Relaxed crystal structures

BaCa2BN3 (P4/mmm), relaxed in r2SCAN:
{"group": "P4/mmm", "cell": {"a": 3.84, "c": 8.348}, "sites": [["Ba", "1a", 0, 0, 0], ["Ca", "2h", 0.5, 0.5, 0.275], ["B", "1b", 0, 0, 0.5], ["N", "1c", 0.5, 0.5, 0], ["N", "2g", 0, 0, 0.3383]]}

CaMg2InN3 (P3m1), relaxed in r2SCAN:
{"group": "P3m1", "cell": {"a": 3.522, "c": 17.931}, "sites": [["Ca", "1a", 0, 0, 0], ["N", "1c", "2/3", "1/3", 0.0852], ["Mg", "1b", "1/3", "2/3", 0.1211], ["Mg", "1c", "2/3", "1/3", 0.2169], ["N", "1b", "1/3", "2/3", 0.2436], ["Ca", "1a", 0, 0, 0.3396], ["N", "1c", "2/3", "1/3", 0.4245], ["Mg", "1b", "1/3", "2/3", 0.4601], ["Mg", "1c", "2/3", "1/3", 0.562], ["N", "1b", "1/3", "2/3", 0.5777], ["In", "1b", "1/3", "2/3", 0.696], ["N", "1c", "2/3", "1/3", 0.7397], ["In", "1c", "2/3", "1/3", 0.8575], ["N", "1b", "1/3", "2/3", 0.9105]]}

Ca3V2N5 (I4/mmm), relaxed in r2SCAN:
{"group": "I4/mmm", "cell": {"a": 3.691, "c": 19.785}, "sites": [["Ca", "2a", 0, 0, 0], ["Ca", "4e", 0, 0, 0.3864], ["V", "4e", 0, 0, 0.2165], ["N", "2b", 0, 0, 0.5], ["N", "4e", 0, 0, 0.1306], ["N", "4d", 0, 0.5, 0.25]]}

CaMg2In2N4 (P-3m1), relaxed in r2SCAN:
{"group": "P-3m1", "cell": {"a": 3.521, "c": 23.677}, "sites": [["Mg", "2d", "2/3", "1/3", 0.036], ["N", "2d", "1/3", "2/3", 0.0597], ["Ca", "2c", 0, 0, 0.1282], ["N", "2d", "2/3", "1/3", 0.1919], ["In", "2d", "1/3", "2/3", 0.2348], ["N", "2d", "1/3", "2/3", 0.3228], ["In", "2d", "2/3", "1/3", 0.3581], ["N", "2d", "2/3", "1/3", 0.4464], ["Mg", "2d", "1/3", "2/3", 0.4607]]}

BaCaTi2N4 (P4/nmm), relaxed in r2SCAN:
{"group": "P4/nmm", "origin": 2, "cell": {"a": 3.888, "c": 15.624}, "sites": [["Ba", "2c", 0.25, 0.25, 0.0882], ["Ca", "2c", 0.25, 0.25, 0.5722], ["Ti", "2c", 0.25, 0.25, 0.3065], ["Ti", "2c", 0.25, 0.25, 0.7781], ["N", "2c", 0.25, 0.25, 0.4229], ["N", "2c", 0.25, 0.25, 0.8948], ["N", "4f", 0.75, 0.25, 0.2642]]}

Ca3Zn6Ga2N8 (P3m1), relaxed in r2SCAN:
{"group": "P3m1", "cell": {"a": 3.373, "c": 23.412}, "sites": [["Ca", "1a", 0, 0, 0], ["N", "1c", "2/3", "1/3", 0.0625], ["Zn", "1b", "1/3", "2/3", 0.0927], ["Zn", "1c", "2/3", "1/3", 0.1658], ["N", "1b", "1/3", "2/3", 0.1875], ["Ca", "1a", 0, 0, 0.2601], ["N", "1c", "2/3", "1/3", 0.3226], ["Zn", "1b", "1/3", "2/3", 0.3527], ["Zn", "1c", "2/3", "1/3", 0.4259], ["N", "1b", "1/3", "2/3", 0.4476], ["Ca", "1a", 0, 0, 0.5201], ["N", "1c", "2/3", "1/3", 0.5829], ["Zn", "1b", "1/3", "2/3", 0.6121], ["Zn", "1c", "2/3", "1/3", 0.6906], ["N", "1b", "1/3", "2/3", 0.705], ["Ga", "1b", "1/3", "2/3", 0.7866], ["N", "1c", "2/3", "1/3", 0.8139], ["Ga", "1c", "2/3", "1/3", 0.8955], ["N", "1b", "1/3", "2/3", 0.9278]]}

Li2Ca2BN3 (P63/mmc), relaxed in r2SCAN:
{"group": "P6_3/mmc", "cell": {"a": 3.848, "c": 17.811}, "sites": [["B", "2a", 0, 0, 0], ["N", "4e", 0, 0, 0.0752], ["Ca", "4f", "1/3", "2/3", 0.1153], ["N", "2c", "1/3", "2/3", 0.25], ["Li", "2b", 0, 0, 0.25], ["Li", "2d", "1/3", "2/3", 0.75]]}

SrCaTi2N4 (P4/nmm), relaxed in r2SCAN:
{"group": "P4/nmm", "origin": 2, "cell": {"a": 3.833, "c": 15.223}, "sites": [["Sr", "2c", 0.25, 0.25, 0.082], ["Ca", "2c", 0.25, 0.25, 0.5742], ["Ti", "2c", 0.25, 0.25, 0.3], ["Ti", "2c", 0.25, 0.25, 0.7893], ["N", "2c", 0.25, 0.25, 0.42], ["N", "2c", 0.25, 0.25, 0.9095], ["N", "4f", 0.75, 0.25, 0.2552]]}
